Relaxed structures: R-3m Bi2Te2Se(0001) on Pnma Sb2S3(100)

5 cells of Bi2Te2Se(0001) on 2 of Sb2S3(100), with [10-10] along [010]; the film is strained by +4.2% and +2.9% in the plane and −3.6% along its normal. The learned potential PET-MAD placed the film on the substrate, for up to three pairs of terminations. DFT then relaxed up to 6 Å on each side of the interface, with the rest of the substrate held and the rest of the film rigid, and the same atoms of each slab alone.

The strained slab of R-3m Bi2Te2Se(0001) alone (30 Bi, 15 Se and 30 Te atoms), relaxed in r2SCAN+rVV10:
75
Lattice="-7.6777 0 0 -3.8389 -11.2201 0 0 0 40.32" pbc="T T F"
Te -10.611 -9.204 6.787
Te -6.771 -6.958 6.787
Te -2.934 -4.713 6.783
Te -6.774 -2.468 6.785
Te -2.932 -0.225 6.787
Bi -5.505 -9.201 8.459
Bi -9.345 -6.955 8.456
Bi -5.506 -4.711 8.457
Bi -1.668 -2.47 8.458
Bi -5.505 -0.226 8.458
Se -8.073 -9.204 10.237
Se -4.235 -6.957 10.238
Se -8.073 -4.713 10.239
Se -4.232 -2.47 10.241
Se -0.394 -0.228 10.239
Bi -10.649 -9.203 11.997
Bi -6.81 -6.959 11.997
Bi -2.971 -4.715 11.997
Bi -6.81 -2.471 11.997
Bi -2.971 -0.227 11.997
Te -5.54 -9.205 13.68
Te -9.379 -6.961 13.68
Te -5.54 -4.717 13.68
Te -1.701 -2.473 13.68
Te -5.54 -0.229 13.68
Te -8.065 -9.201 16.701
Te -4.226 -6.957 16.701
Te -8.065 -4.713 16.701
Te -4.226 -2.47 16.701
Te -0.387 -0.225 16.701
Bi -10.635 -9.201 18.382
Bi -6.796 -6.957 18.382
Bi -2.957 -4.713 18.382
Bi -6.796 -2.469 18.382
Bi -2.957 -0.225 18.382
Se -5.521 -9.203 20.157
Se -9.36 -6.959 20.157
Se -5.521 -4.715 20.157
Se -1.682 -2.471 20.157
Se -5.521 -0.227 20.157
Bi -8.09 -9.203 21.936
Bi -4.251 -6.959 21.936
Bi -8.09 -4.715 21.936
Bi -4.251 -2.471 21.936
Bi -0.412 -0.227 21.936
Te -10.659 -9.205 23.618
Te -6.82 -6.961 23.618
Te -2.981 -4.717 23.618
Te -6.82 -2.473 23.618
Te -2.981 -0.229 23.618
Te -5.506 -9.201 26.639
Te -9.345 -6.957 26.639
Te -5.506 -4.713 26.639
Te -1.667 -2.47 26.639
Te -5.506 -0.225 26.639
Bi -8.076 -9.201 28.32
Bi -4.237 -6.957 28.32
Bi -8.076 -4.713 28.32
Bi -4.237 -2.469 28.32
Bi -0.398 -0.225 28.32
Se -10.645 -9.2 30.078
Se -6.806 -6.956 30.078
Se -2.967 -4.712 30.078
Se -6.806 -2.468 30.078
Se -2.967 -0.224 30.078
Bi -5.542 -9.201 31.862
Bi -9.38 -6.957 31.862
Bi -5.542 -4.713 31.862
Bi -1.703 -2.469 31.862
Bi -5.542 -0.225 31.862
Te -8.11 -9.202 33.537
Te -4.271 -6.958 33.537
Te -8.11 -4.714 33.537
Te -4.271 -2.47 33.537
Te -0.432 -0.226 33.537
